Relaxed structures: P63/mmc BN(0001) on R-3m Sr3P2O8(0001)

13 cells of BN(0001) on 3 of Sr3P2O8(0001), with [7-5-20] along [10-10]; the film is strained by +3.0% and +3.0% in the plane and +0.4% along its normal. The learned potential PET-MAD placed the film on the substrate, for up to three pairs of terminations. DFT then relaxed up to 6 Å on each side of the interface, with the rest of the substrate held and the rest of the film rigid, and the same atoms of each slab alone.

The interface (78 B, 78 N, 72 O, 18 P and 27 Sr atoms), relaxed in r2SCAN+rVV10:
273
Lattice="0 9.2895 0 -8.0449 -4.6447 0 0 0 51.2" pbc="T T F"
Sr -5.362 -0.001 6.794
Sr -8.043 4.644 6.794
Sr -2.68 4.644 6.794
O -6.611 -2.363 7.166
O -2.692 0.104 7.157
O -6.789 2.265 7.168
O -3.929 2.281 7.166
O -1.425 2.265 7.168
O -5.374 4.748 7.157
O -0.011 4.748 7.157
O -4.107 6.91 7.168
O -1.247 6.926 7.166
P -2.682 1.547 7.7
P -5.364 6.192 7.7
P -0.001 6.192 7.7
Sr -8.043 -1.543 9.107
Sr -2.68 -1.542 9.107
O -5.365 -0.006 9.101
Sr -5.361 3.102 9.107
O -2.683 4.639 9.101
O -0.002 9.284 9.101
O -2.684 1.536 9.242
O -5.366 6.18 9.242
O -0.003 6.18 9.242
P -5.364 -0.001 10.635
P -0.001 -0.001 10.635
P -2.682 4.644 10.635
O -8.043 -3.187 11.141
O -6.628 -0.726 11.145
O -4.103 -0.731 11.145
O -1.265 -0.727 11.145
O -5.362 1.458 11.141
O -6.785 3.913 11.145
O -3.946 3.918 11.145
O -1.422 3.913 11.145
O -2.68 6.102 11.141
Sr -5.363 -3.096 11.668
Sr -2.682 1.548 11.668
Sr 0 6.193 11.668
Sr -2.682 -1.548 13.221
Sr -5.363 3.096 13.221
Sr 0 3.097 13.221
O -6.787 -3.918 13.76
O -5.363 -1.452 13.76
O -6.621 0.726 13.76
O -4.105 0.726 13.76
O -1.258 0.726 13.76
O -2.682 3.192 13.76
O -3.94 5.371 13.76
O -1.424 5.371 13.76
O 0 7.837 13.76
P -5.363 0 14.286
P 0 0 14.286
P -2.682 4.645 14.286
Sr -5.363 -3.096 15.735
O -2.682 -1.548 15.654
Sr -2.682 1.548 15.735
O -5.363 3.096 15.654
O 0 3.097 15.654
Sr 0 6.193 15.735
O -5.363 0 15.815
O 0 0 15.815
O -2.682 4.645 15.815
P -2.682 -1.548 17.183
P -5.363 3.096 17.183
P 0 3.097 17.183
O -6.787 -2.275 17.709
O -3.94 -2.274 17.709
O -2.682 -0.096 17.709
O -6.621 2.37 17.709
O -4.105 2.37 17.709
O -1.258 2.37 17.709
O -5.363 4.549 17.709
O 0 4.549 17.709
O -1.424 7.015 17.709
Sr -5.363 0 18.249
Sr 0 0 18.249
Sr -2.682 4.645 18.249
Sr -5.363 -3.096 19.801
Sr -2.682 1.548 19.801
Sr 0 6.193 19.801
O -6.782 -0.819 20.336
O -3.946 -0.82 20.321
O -1.419 -0.819 20.325
O -5.363 1.639 20.326
O -0.001 1.638 20.332
O -6.626 3.825 20.327
O -4.1 3.825 20.331
O -1.263 3.827 20.331
O -2.681 6.282 20.321
P -2.683 -1.549 20.827
P -5.364 3.096 20.835
P -0.001 3.097 20.841
O -2.699 1.545 22.249
O -5.365 6.172 22.247
O -8.042 1.564 22.251
O -2.687 -1.551 22.359
Sr -5.354 0.013 22.364
O -5.367 3.093 22.37
O -0.005 3.096 22.374
Sr -8.036 4.639 22.365
Sr -2.685 4.645 22.364
P -5.369 -3.098 23.787
P -8.043 1.549 23.792
P -2.679 1.549 23.79
O -6.622 -3.815 24.333
O -5.367 -1.645 24.309
O -6.789 0.826 24.326
O -3.929 0.831 24.344
O -1.424 0.82 24.316
O -2.672 2.996 24.327
O -4.117 5.472 24.337
O -1.251 5.464 24.323
O 0 7.636 24.345
Sr -5.36 3.096 24.677
Sr 0.001 3.103 24.683
Sr -2.683 7.737 24.656
N -7.618 -2.779 27.61
B -6.577 -1.712 27.643
N -2.666 -1.354 27.611
N -6.999 -0.286 27.621
B -1.627 -0.273 27.641
B -5.965 0.787 27.614
B -3.491 1.5 27.633
N -6.376 2.223 27.622
B -1.022 2.216 27.646
B -7.827 2.58 27.622
N -3.906 2.935 27.63
N -1.425 3.648 27.616
B -2.871 4.009 27.611
N -5.759 4.718 27.639
B -0.397 4.726 27.635
B -7.205 5.076 27.608
N -3.281 5.435 27.649
B -4.725 5.792 27.634
N -0.19 8.654 27.639
N -5.139 -2.07 27.664
B -4.12 -0.994 27.651
N -4.525 0.431 27.651
N -2.049 1.148 27.663
B -5.346 3.294 27.685
N -0.807 6.151 27.658
B -2.248 6.496 27.657
B -7.618 -2.771 30.914
B -5.142 -2.057 30.914
N -6.586 -1.699 30.913
B -2.667 -1.341 30.916
N -4.111 -0.984 30.914
B -6.999 -0.27 30.914
N -1.635 -0.269 30.914
B -4.523 0.445 30.914
N -5.968 0.801 30.914
B -2.049 1.16 30.913
N -3.492 1.517 30.915
B -6.379 2.231 30.914
N -1.017 2.231 30.913
N -7.823 2.588 30.914
B -3.904 2.946 30.914
N -5.348 3.303 30.911
B -1.429 3.66 30.915
N -2.873 4.018 30.914
B -5.761 4.733 30.913
N -0.398 4.733 30.913
N -7.205 5.09 30.914
B -3.285 5.447 30.914
N -4.729 5.804 30.915
B -0.81 6.162 30.913
N -2.254 6.519 30.914
B -0.191 8.662 30.913
N -7.624 -2.77 34.171
N -5.149 -2.056 34.171
B -6.593 -1.698 34.171
N -2.674 -1.341 34.171
B -4.118 -0.984 34.171
N -7.005 -0.269 34.171
B -1.642 -0.269 34.171
N -4.53 0.445 34.171
B -5.974 0.803 34.171
N -2.055 1.16 34.171
B -3.499 1.517 34.171
N -6.387 2.232 34.171
B -1.023 2.232 34.171
B -7.831 2.589 34.171
N -3.911 2.946 34.171
B -5.355 3.304 34.171
N -1.436 3.661 34.171
B -2.88 4.018 34.171
N -5.768 4.733 34.171
B -0.405 4.733 34.171
B -7.212 5.09 34.171
N -3.292 5.447 34.171
B -4.737 5.805 34.171
N -0.817 6.162 34.171
B -2.261 6.519 34.171
N -0.198 8.663 34.171
B -7.624 -2.77 37.42
B -5.149 -2.056 37.42
N -6.593 -1.698 37.42
B -2.674 -1.341 37.42
N -4.118 -0.984 37.42
B -7.005 -0.269 37.42
N -1.642 -0.269 37.42
B -4.53 0.445 37.42
N -5.974 0.803 37.42
B -2.055 1.16 37.42
N -3.499 1.517 37.42
B -6.387 2.232 37.42
N -1.023 2.232 37.42
N -7.831 2.589 37.42
B -3.911 2.946 37.42
N -5.355 3.304 37.42
B -1.436 3.661 37.42
N -2.88 4.018 37.42
B -5.768 4.733 37.42
N -0.405 4.733 37.42
N -7.212 5.09 37.42
B -3.292 5.447 37.42
N -4.737 5.805 37.42
B -0.817 6.162 37.42
N -2.261 6.519 37.42
B -0.198 8.663 37.42
N -7.623 -2.771 40.824
N -5.147 -2.057 40.824
B -6.591 -1.7 40.824
N -2.672 -1.342 40.824
B -4.116 -0.985 40.824
N -7.004 -0.27 40.824
B -1.64 -0.271 40.824
N -4.529 0.444 40.824
B -5.972 0.801 40.824
N -2.053 1.159 40.824
B -3.497 1.516 40.824
N -6.385 2.231 40.824
B -1.022 2.231 40.824
B -7.829 2.588 40.824
N -3.91 2.945 40.824
B -5.354 3.302 40.824
N -1.434 3.66 40.824
B -2.878 4.017 40.824
N -5.766 4.732 40.824
B -0.403 4.731 40.824
B -7.21 5.089 40.824
N -3.291 5.446 40.824
B -4.735 5.803 40.824
N -0.816 6.161 40.824
B -2.259 6.518 40.824
N -0.197 8.662 40.824
B -7.627 -2.787 44.207
B -5.152 -2.073 44.207
N -6.596 -1.715 44.208
B -2.676 -1.358 44.207
N -4.12 -1 44.208
B -7.008 -0.286 44.207
N -1.645 -0.286 44.208
B -4.533 0.428 44.207
N -5.977 0.786 44.208
B -2.058 1.143 44.207
N -3.501 1.501 44.208
B -6.389 2.215 44.207
N -1.026 2.215 44.208
N -7.833 2.572 44.208
B -3.914 2.929 44.207
N -5.358 3.287 44.208
B -1.439 3.644 44.207
N -2.882 4.002 44.208
B -5.771 4.716 44.207
N -0.407 4.716 44.208
N -7.214 5.073 44.208
B -3.295 5.43 44.207
N -4.739 5.788 44.208
B -0.82 6.145 44.207
N -2.264 6.503 44.208
B -0.201 8.646 44.207

The strained slab of P63/mmc BN(0001) alone (78 B and 78 N atoms), relaxed in r2SCAN+rVV10:
156
Lattice="0 9.2895 0 -8.0449 -4.6447 0 0 0 30.24" pbc="T T F"
N -7.613 -2.74 6.708
N -5.138 -2.025 6.708
B -6.581 -1.668 6.711
N -2.663 -1.311 6.708
B -4.106 -0.953 6.711
N -6.995 -0.239 6.708
B -1.631 -0.239 6.711
N -4.519 0.476 6.708
B -5.963 0.833 6.711
N -2.044 1.19 6.708
B -3.487 1.548 6.711
N -6.376 2.262 6.708
B -1.012 2.262 6.711
B -7.819 2.619 6.711
N -3.9 2.977 6.708
B -5.344 3.334 6.711
N -1.425 3.691 6.708
B -2.869 4.049 6.711
N -5.757 4.763 6.708
B -0.393 4.763 6.711
B -7.2 5.12 6.711
N -3.281 5.478 6.708
B -4.725 5.835 6.711
N -0.806 6.192 6.708
B -2.25 6.55 6.711
N -0.187 8.693 6.708
B -7.624 -2.747 10.093
B -5.149 -2.032 10.093
N -6.593 -1.675 10.093
B -2.674 -1.318 10.093
N -4.118 -0.96 10.093
B -7.006 -0.246 10.093
N -1.643 -0.245 10.093
B -4.53 0.469 10.093
N -5.975 0.826 10.093
B -2.055 1.184 10.093
N -3.499 1.541 10.093
B -6.387 2.255 10.093
N -1.024 2.255 10.093
N -7.831 2.613 10.093
B -3.911 2.97 10.093
N -5.356 3.327 10.093
B -1.436 3.684 10.093
N -2.881 4.042 10.093
B -5.768 4.756 10.093
N -0.405 4.756 10.093
N -7.212 5.114 10.093
B -3.292 5.471 10.093
N -4.737 5.828 10.093
B -0.817 6.185 10.093
N -2.262 6.543 10.093
B -0.198 8.686 10.093
N -7.626 -2.742 13.495
N -5.15 -2.027 13.495
B -6.594 -1.67 13.495
N -2.675 -1.313 13.495
B -4.119 -0.955 13.495
N -7.007 -0.241 13.495
B -1.644 -0.241 13.495
N -4.532 0.474 13.495
B -5.976 0.831 13.495
N -2.056 1.188 13.495
B -3.5 1.546 13.495
N -6.388 2.26 13.495
B -1.025 2.26 13.495
B -7.832 2.618 13.495
N -3.913 2.975 13.495
B -5.357 3.332 13.495
N -1.437 3.689 13.495
B -2.881 4.047 13.495
N -5.769 4.761 13.495
B -0.406 4.761 13.495
B -7.213 5.119 13.495
N -3.294 5.476 13.495
B -4.738 5.833 13.495
N -0.819 6.19 13.495
B -2.263 6.548 13.495
N -0.2 8.691 13.495
B -7.626 -2.742 16.744
B -5.15 -2.027 16.744
N -6.594 -1.67 16.744
B -2.675 -1.313 16.744
N -4.119 -0.955 16.744
B -7.007 -0.241 16.744
N -1.644 -0.241 16.744
B -4.532 0.474 16.744
N -5.976 0.831 16.744
B -2.056 1.188 16.744
N -3.5 1.546 16.744
B -6.388 2.26 16.744
N -1.025 2.26 16.744
N -7.832 2.618 16.744
B -3.913 2.975 16.744
N -5.357 3.332 16.744
B -1.437 3.689 16.744
N -2.881 4.047 16.744
B -5.769 4.761 16.744
N -0.406 4.761 16.744
N -7.213 5.119 16.744
B -3.294 5.476 16.744
N -4.738 5.833 16.744
B -0.819 6.19 16.744
N -2.263 6.548 16.744
B -0.2 8.691 16.744
N -7.624 -2.743 20.148
N -5.149 -2.028 20.148
B -6.593 -1.671 20.148
N -2.673 -1.314 20.148
B -4.117 -0.957 20.148
N -7.005 -0.242 20.148
B -1.642 -0.242 20.148
N -4.53 0.473 20.148
B -5.974 0.83 20.148
N -2.055 1.187 20.148
B -3.498 1.544 20.148
N -6.386 2.259 20.148
B -1.023 2.259 20.148
B -7.83 2.616 20.148
N -3.911 2.974 20.148
B -5.355 3.331 20.148
N -1.436 3.688 20.148
B -2.88 4.045 20.148
N -5.768 4.76 20.148
B -0.404 4.76 20.148
B -7.211 5.117 20.148
N -3.292 5.475 20.148
B -4.736 5.832 20.148
N -0.817 6.189 20.148
B -2.261 6.546 20.148
N -0.198 8.69 20.148
B -7.629 -2.759 23.53
B -5.153 -2.044 23.53
N -6.597 -1.686 23.532
B -2.678 -1.33 23.53
N -4.122 -0.972 23.532
B -7.01 -0.258 23.53
N -1.646 -0.257 23.532
B -4.534 0.457 23.53
N -5.978 0.815 23.532
B -2.059 1.171 23.53
N -3.503 1.529 23.532
B -6.391 2.243 23.53
N -1.027 2.244 23.532
N -7.835 2.601 23.532
B -3.915 2.958 23.53
N -5.359 3.316 23.532
B -1.44 3.672 23.53
N -2.884 4.03 23.532
B -5.772 4.744 23.53
N -0.408 4.745 23.532
N -7.216 5.102 23.532
B -3.297 5.459 23.53
N -4.74 5.817 23.532
B -0.821 6.173 23.53
N -2.265 6.531 23.532
B -0.202 8.674 23.53
